Relaxed structures from a DFT study of the reaction Mg* + B(CH3)3(g) → [1 B in Mg's place, with 1 CH3 adsorbed]* + Mg(CH3)2(g) at a top Mg atom (originally bonded to 5 O) on bare MgO(100)

They can include metastable forms and reference structures, such as a clean host or a free molecule. Learned potentials proposed many of the starting structures, and made any amorphous part.

A slab (BCH3Mg47O48), relaxed in r2SCAN+rVV10 with the first 32 atoms held:
100
Lattice="11.8655 0 0 0 11.8655 0 0 0 25" pbc="T T F"
O 1.464 1.476 6
O 4.431 1.476 6
O 7.397 1.476 6
O 10.364 1.476 6
Mg 2.948 2.96 6.04
Mg 5.915 2.96 6.04
Mg 8.881 2.96 6.04
Mg 11.847 2.96 6.04
O 1.464 4.442 6
O 4.431 4.442 6
O 7.397 4.442 6
O 10.364 4.442 6
Mg 2.948 5.926 6.04
Mg 5.915 5.926 6.04
Mg 8.881 5.926 6.04
Mg 11.847 5.926 6.04
O 1.464 7.408 6
O 4.431 7.408 6
O 7.397 7.408 6
O 10.364 7.408 6
Mg 2.948 8.892 6.04
Mg 5.915 8.892 6.04
Mg 8.881 8.892 6.04
Mg 11.847 8.892 6.04
O 1.464 10.375 6
O 4.431 10.375 6
O 7.397 10.375 6
O 10.364 10.375 6
Mg 2.948 11.859 6.04
Mg 5.915 11.859 6.04
Mg 8.881 11.859 6.04
Mg 11.847 11.859 6.04
O 5.931 2.959 8.028
Mg 1.495 1.478 8.127
Mg 7.354 1.532 8.104
Mg 10.389 1.461 8.092
O 2.951 2.959 8.131
O 8.908 2.959 8.118
O 11.845 2.959 8.122
Mg 1.495 4.441 8.126
Mg 7.353 4.385 8.105
Mg 10.389 4.457 8.092
O 2.93 5.948 8.102
O 11.835 5.935 8.115
Mg 1.466 7.411 8.107
Mg 4.417 7.402 8.122
Mg 7.383 7.391 8.135
Mg 10.367 7.415 8.118
O 2.941 8.892 8.113
O 5.925 8.892 8.134
O 8.87 8.892 8.141
O 11.836 8.892 8.116
Mg 1.466 10.374 8.107
Mg 4.417 10.382 8.122
Mg 7.384 10.392 8.135
Mg 10.367 10.369 8.117
O 2.931 11.836 8.102
O 11.836 11.85 8.115
O 5.937 0.008 8.16
O 8.862 0.019 8.16
Mg 4.462 1.517 8.181
Mg 4.461 4.403 8.18
O 5.937 5.91 8.161
O 8.861 5.898 8.161
Mg 9.128 2.959 10.112
Mg 5.785 0.009 10.228
O 4.321 1.344 10.231
O 10.381 1.448 10.241
O 1.44 1.463 10.236
Mg 0.083 2.959 10.196
Mg 3.102 2.959 10.24
O 1.439 4.457 10.236
O 10.379 4.471 10.242
O 4.317 4.578 10.231
Mg 0.003 5.931 10.194
Mg 2.903 5.943 10.194
Mg 5.784 5.91 10.228
Mg 8.942 5.971 10.209
O 1.447 7.421 10.235
O 4.416 7.446 10.237
O 10.365 7.42 10.246
Mg 2.94 8.892 10.195
Mg 5.885 8.892 10.209
Mg 8.877 8.892 10.213
Mg 11.854 8.893 10.198
O 4.416 10.339 10.237
O 1.448 10.364 10.234
O 10.364 10.365 10.246
Mg 2.905 11.843 10.194
Mg 8.94 11.814 10.208
Mg 0.003 11.854 10.193
O 7.394 7.344 10.279
O 7.394 10.438 10.279
O 7.419 1.749 10.356
O 7.413 4.155 10.361
B 6.902 2.949 10.889
C 6.145 2.952 12.27
H 5.441 3.781 12.345
H 5.597 2.029 12.456
H 6.887 3.07 13.073

A slab (BCH3Mg47O48), relaxed in r2SCAN+rVV10 with the first 32 atoms held:
100
Lattice="11.8655 0 0 0 11.8655 0 0 0 25" pbc="T T F"
O 1.464 1.476 6
O 4.431 1.476 6
O 7.397 1.476 6
O 10.364 1.476 6
Mg 2.948 2.96 6.04
Mg 5.915 2.96 6.04
Mg 8.881 2.96 6.04
Mg 11.847 2.96 6.04
O 1.464 4.442 6
O 4.431 4.442 6
O 7.397 4.442 6
O 10.364 4.442 6
Mg 2.948 5.926 6.04
Mg 5.915 5.926 6.04
Mg 8.881 5.926 6.04
Mg 11.847 5.926 6.04
O 1.464 7.408 6
O 4.431 7.408 6
O 7.397 7.408 6
O 10.364 7.408 6
Mg 2.948 8.892 6.04
Mg 5.915 8.892 6.04
Mg 8.881 8.892 6.04
Mg 11.847 8.892 6.04
O 1.464 10.375 6
O 4.431 10.375 6
O 7.397 10.375 6
O 10.364 10.375 6
Mg 2.948 11.859 6.04
Mg 5.915 11.859 6.04
Mg 8.881 11.859 6.04
Mg 11.847 11.859 6.04
O 5.915 2.975 8.028
Mg 1.471 1.461 8.122
Mg 10.356 1.462 8.122
O 11.848 2.97 8.134
Mg 1.483 4.428 8.135
Mg 4.489 4.398 8.106
Mg 7.342 4.399 8.104
Mg 10.347 4.429 8.135
O 11.848 5.915 8.141
O 5.914 5.953 8.117
Mg 1.458 7.412 8.118
Mg 4.416 7.434 8.092
Mg 7.413 7.434 8.092
Mg 10.369 7.412 8.118
O 2.939 8.88 8.115
O 5.914 8.89 8.122
O 8.889 8.881 8.115
O 11.847 8.881 8.117
Mg 1.462 10.376 8.107
Mg 4.433 10.405 8.126
Mg 7.395 10.406 8.126
Mg 10.365 10.376 8.107
O 2.925 11.84 8.101
O 8.902 11.841 8.102
O 5.914 11.862 8.13
O 11.846 11.851 8.113
Mg 4.471 1.506 8.181
Mg 7.357 1.506 8.18
O 2.964 2.982 8.161
O 8.866 2.982 8.16
O 2.975 5.906 8.161
O 8.854 5.907 8.16
Mg 5.914 6.173 10.112
Mg 5.915 0.146 10.239
O 4.295 1.36 10.231
O 7.528 1.366 10.231
O 1.427 1.461 10.237
O 10.399 1.462 10.237
Mg 2.963 2.828 10.228
Mg 8.863 2.831 10.228
Mg 11.846 2.93 10.209
Mg 11.846 5.922 10.213
Mg 2.901 5.988 10.209
Mg 8.925 5.985 10.208
O 1.454 7.409 10.247
O 4.402 7.424 10.242
O 7.425 7.426 10.241
O 10.373 7.409 10.247
Mg 2.942 8.914 10.194
Mg 8.885 8.914 10.194
Mg 11.846 8.898 10.198
Mg 5.914 8.993 10.195
O 4.417 10.349 10.236
O 1.452 10.358 10.235
O 7.41 10.351 10.236
O 10.375 10.358 10.235
Mg 2.93 11.813 10.194
Mg 8.895 11.817 10.195
Mg 11.846 11.851 10.195
O 1.53 4.439 10.279
O 10.303 4.44 10.279
O 4.724 4.457 10.362
O 7.131 4.465 10.354
B 5.931 3.947 10.889
H 5.143 2.427 12.296
C 5.927 3.185 12.267
H 6.875 2.698 12.495
H 5.718 3.909 13.067
